Relaxed surfaces of Pd3Pb3Bi4 (Cmcm)

Miller indices refer to the conventional cell with roughly a = 4.8 Å, b = 32.9 Å, c = 6.8 Å. A slab's termination, or an adsorbate's site, needn't be the most stable one. Unless it was free, the lattice is the bulk crystal's, which may come from another functional.

A (010) slab (8 Bi, 6 Pb and 6 Pd atoms), relaxed in r2SCAN with the first 8 atoms held:
20
Lattice="4.7413 0 0 0 6.7763 0 0 0 29.3435" pbc="T T F"
Pb 0 0.079 6.371
Pb 0 3.305 6.373
Pb 2.371 3.43 8.566
Pb 2.371 6.736 8.566
Pd 0 1.693 8.771
Pd 2.371 5.082 11.044
Bi 0 0.001 11.067
Bi 0 3.387 11.067
Pd 0 1.694 13.532
Bi 2.371 3.396 13.507
Bi 2.371 6.768 13.507
Bi 0 0.003 15.943
Bi 0 3.386 15.943
Pd 2.371 5.083 15.961
Bi 2.371 0.031 18.429
Bi 2.371 3.359 18.429
Pd 0 1.696 18.452
Pd 2.371 5.083 20.588
Pb 0 0.029 20.895
Pb 0 3.363 20.897

A (010) slab with H added as an adsorbate (16 Bi, 1 H, 12 Pb and 12 Pd atoms), relaxed in r2SCAN with the first 16 atoms held:
41
Lattice="4.7413 6.7763 0 -4.7413 6.7763 0 0 0 29.3435" pbc="T T F"
Pb 0 0.079 6.371
Pb 0 3.305 6.373
Pb 0 6.856 6.371
Pb 0 10.081 6.373
Pb -2.371 3.43 8.566
Pb 2.371 3.43 8.566
Pb -2.371 6.736 8.566
Pb 2.371 6.736 8.566
Pd 0 1.693 8.771
Pd 0 8.47 8.771
Pd -2.371 5.082 11.044
Pd 2.371 5.082 11.044
Bi 0 0.001 11.067
Bi 0 3.387 11.067
Bi 0 6.777 11.067
Bi 0 10.164 11.067
Pd 0.005 1.702 13.515
Bi -2.37 3.396 13.489
Bi 2.366 3.403 13.498
Bi -2.371 6.773 13.514
Bi 2.376 6.779 13.509
Pd -0.003 8.473 13.514
Bi 0.002 3.388 15.933
Pd -2.374 5.086 15.939
Bi 0.011 6.77 15.92
Bi 4.734 6.781 15.936
Bi 0 10.156 15.927
Pd 2.379 5.081 15.955
Bi -2.366 6.787 18.409
Pd -0.02 8.461 18.411
Bi -2.384 10.127 18.376
Bi 2.362 10.107 18.361
Pd 0.017 1.693 18.474
Bi 2.386 6.773 18.475
Pd -2.34 5.039 20.55
Pd 2.34 4.966 20.645
Pb -0.014 6.747 20.87
Pb 0.032 10.061 20.887
Pb 0.028 13.488 20.87
Pb -0.13 3.225 21.013
H 1.948 3.834 21.77

A (010) slab with H added as an adsorbate (16 Bi, 1 H, 12 Pb and 12 Pd atoms), relaxed in r2SCAN with the first 24 atoms held:
41
Lattice="4.7413 6.7763 0 -4.7413 6.7763 0 0 0 29.3435" pbc="T T F"
Pb 0 0.022 5.965
Pb 0 3.354 5.965
Pb 0 6.798 5.965
Pb 0 10.13 5.965
Pd -2.371 5.075 6.265
Pd 2.371 5.075 6.265
Pd 0 1.691 8.411
Bi -2.371 6.802 8.424
Bi 2.371 6.802 8.424
Pd 0 8.467 8.411
Bi -2.371 10.13 8.428
Bi 2.371 10.13 8.428
Bi 0 0.002 10.916
Bi 0 3.386 10.916
Pd -2.371 5.082 10.885
Pd 2.371 5.082 10.885
Bi 0 6.778 10.916
Bi 0 10.163 10.916
Bi -2.371 3.39 13.332
Bi 2.371 3.39 13.332
Bi -2.371 6.775 13.332
Bi 2.371 6.775 13.332
Pd 0 1.694 13.363
Pd 0 8.47 13.363
Bi -0.015 6.749 15.747
Bi 0.015 13.525 15.747
Bi -0.017 3.354 15.811
Pd -2.371 5.043 15.821
Pd 2.371 5.072 15.793
Bi 0.017 10.13 15.811
Pd 0.042 1.652 18.124
Pd -0.042 8.428 18.124
Pb 2.371 3.421 18.21
Pb 2.371 6.746 18.212
Pb -2.371 3.39 18.32
Pb -2.371 6.678 18.273
Pb 0.05 6.325 20.266
Pb -0.05 13.102 20.266
Pb 0.337 2.669 20.765
Pb -0.337 9.445 20.765
H -2.371 9.128 20.984

A (010) slab with CO added as an adsorbate (16 Bi, 1 C, 1 O, 12 Pb and 12 Pd atoms), relaxed in r2SCAN with the first 16 atoms held:
42
Lattice="4.7413 6.7763 0 -4.7413 6.7763 0 0 0 29.3435" pbc="T T F"
Pb 0 0.079 6.371
Pb 0 3.305 6.373
Pb 0 6.856 6.371
Pb 0 10.081 6.373
Pb -2.371 3.43 8.566
Pb 2.371 3.43 8.566
Pb -2.371 6.736 8.566
Pb 2.371 6.736 8.566
Pd 0 1.693 8.771
Pd 0 8.47 8.771
Pd -2.371 5.082 11.044
Pd 2.371 5.082 11.044
Bi 0 0.001 11.067
Bi 0 3.387 11.067
Bi 0 6.777 11.067
Bi 0 10.164 11.067
Pd 0 1.694 13.507
Bi -2.371 3.39 13.503
Bi 2.371 3.403 13.517
Bi -2.371 6.775 13.503
Bi 2.371 6.762 13.516
Pd 0 8.47 13.507
Bi 0.02 3.38 15.926
Pd -2.371 5.082 15.927
Bi 0.02 6.785 15.926
Bi 4.722 6.785 15.926
Bi -0.02 10.156 15.926
Pd 2.371 5.082 16.032
Bi -2.371 6.816 18.336
Bi 2.371 10.123 18.335
Pd 0 1.694 18.388
Pd 0 8.47 18.388
Bi 2.371 3.414 18.535
Bi 2.371 6.749 18.535
Pd -2.371 5.081 20.506
Pb -0.097 3.324 20.863
Pd 2.371 5.083 20.908
Pb -4.645 6.837 20.858
Pb -0.096 6.837 20.858
Pb 0.097 10.101 20.863
C 2.371 5.086 22.824
O 2.371 5.087 23.969
